Relaxed point defects in CuSi (Immm)

Each is one defect in a periodic cell, named by the atoms that it adds and removes. Nearby atoms may have rearranged, and its site needn't be the most stable one. Unless it was free, the lattice is the bulk crystal's, which may come from another functional.

As in place of one Cu atom (AsCu29Si30), relaxed in r2SCAN:
60
Lattice="6.2795 5.4611 6.0421 -6.2795 5.4611 6.0421 -6.2795 -5.4611 6.0421" pbc="T T T"
As 0 0 2.044
Cu -3.764 -1.822 3.843
Cu -3.764 1.822 3.843
Cu -1.261 1.865 3.899
Cu 1.261 1.865 3.899
Si -5.021 0 4.839
Si -2.498 0 4.825
Si 0 3.682 4.84
Si 0 0 4.893
Si -2.52 3.657 4.861
Si 2.52 3.657 4.861
Si -4.95 -3.504 7.178
Si -5.029 0 7.233
Si -2.484 0 7.223
Si -4.95 3.504 7.178
Si 0 3.651 7.232
Si 0 0 7.29
Si -2.501 3.642 7.264
Si 2.501 3.642 7.264
Cu -6.28 -1.837 8.248
Cu -6.28 1.837 8.248
Cu -3.743 -1.77 8.266
Cu -3.743 1.77 8.266
Cu -1.251 1.835 8.256
Cu 1.251 1.835 8.256
Cu -3.728 5.461 8.274
Cu -1.242 5.461 8.259
Cu 1.242 5.461 8.259
Cu 3.728 5.461 8.274
Cu -10.054 0 9.899
Cu -7.541 0 9.854
Cu -5.018 0 9.854
Cu -2.505 0 9.899
Cu 0 0 9.887
Cu -7.541 3.597 9.941
Cu -5.018 3.597 9.941
Cu -2.515 3.639 9.885
Cu 0 3.658 9.861
Cu -2.515 7.283 9.885
Cu 0 7.264 9.861
Si -1.251 1.833 10.848
Si 1.251 1.833 10.848
Si -1.251 9.089 10.848
Si 1.251 9.089 10.848
Si -8.799 1.804 10.903
Si -6.28 1.779 10.882
Si -3.76 1.804 10.903
Si -3.781 5.461 10.867
Si -1.258 5.461 10.881
Si -1.33 1.957 13.22
Si -1.33 8.965 13.22
Si -8.781 1.819 13.306
Si -6.28 1.81 13.274
Si -3.778 1.819 13.306
Si -3.795 5.461 13.265
Si -1.25 5.461 13.275
Cu -7.53 3.626 14.298
Cu -5.029 3.626 14.298
Cu -2.536 3.691 14.308
Cu -2.536 7.231 14.308

As in place of one Si atom (AsCu30Si29), relaxed in r2SCAN:
60
Lattice="6.2795 5.4611 6.0421 -6.2795 5.4611 6.0421 -6.2795 -5.4611 6.0421" pbc="T T T"
Cu 0 0 2.112
Cu -3.78 -1.833 3.839
Cu -3.78 1.833 3.839
Cu -1.279 1.848 3.81
Cu 1.279 1.848 3.81
Si -2.567 0 4.806
Si -2.515 3.644 4.841
Si 2.515 3.644 4.841
Si 0 3.652 4.83
Si -5.027 -3.636 4.851
As 0 0 4.919
Si -5.027 3.636 4.851
Si -5.016 -3.63 7.247
Si -7.529 0 7.248
Si -5.03 0 7.248
Si -2.491 0 7.217
Si -5.016 3.63 7.247
Si 0 3.648 7.234
Si -2.513 3.651 7.244
Si 2.513 3.651 7.244
Si 0 0 7.385
Cu -6.28 -1.824 8.249
Cu -3.758 -1.801 8.226
Cu -6.28 1.824 8.249
Cu -3.758 1.801 8.226
Cu -1.255 5.461 8.242
Cu 1.255 5.461 8.242
Cu -1.259 1.841 8.253
Cu 1.259 1.841 8.253
Cu -3.773 5.461 8.27
Cu 3.773 5.461 8.27
Cu -10.053 0 9.894
Cu -7.541 0 9.876
Cu -5.018 0 9.876
Cu -2.506 0 9.894
Cu 0 0 9.917
Cu -7.558 3.613 9.852
Cu -5.001 3.613 9.852
Cu -2.499 3.628 9.881
Cu 0 3.644 9.885
Cu -2.499 7.294 9.881
Cu 0 7.279 9.885
Si -3.713 5.461 10.848
Si -8.794 1.817 10.884
Si -6.28 1.809 10.873
Si -3.765 1.817 10.884
Si -1.253 1.825 10.893
Si -1.239 5.461 10.89
Si 1.239 5.461 10.89
Si -1.253 9.097 10.893
Si -8.793 1.811 13.287
Si -6.28 1.813 13.276
Si -3.766 1.811 13.287
Si -1.264 1.831 13.289
Si -3.788 5.461 13.259
Si -1.264 9.091 13.289
Cu -7.539 3.62 14.295
Cu -5.02 3.62 14.295
Cu -2.521 3.66 14.268
Cu -2.521 7.262 14.268
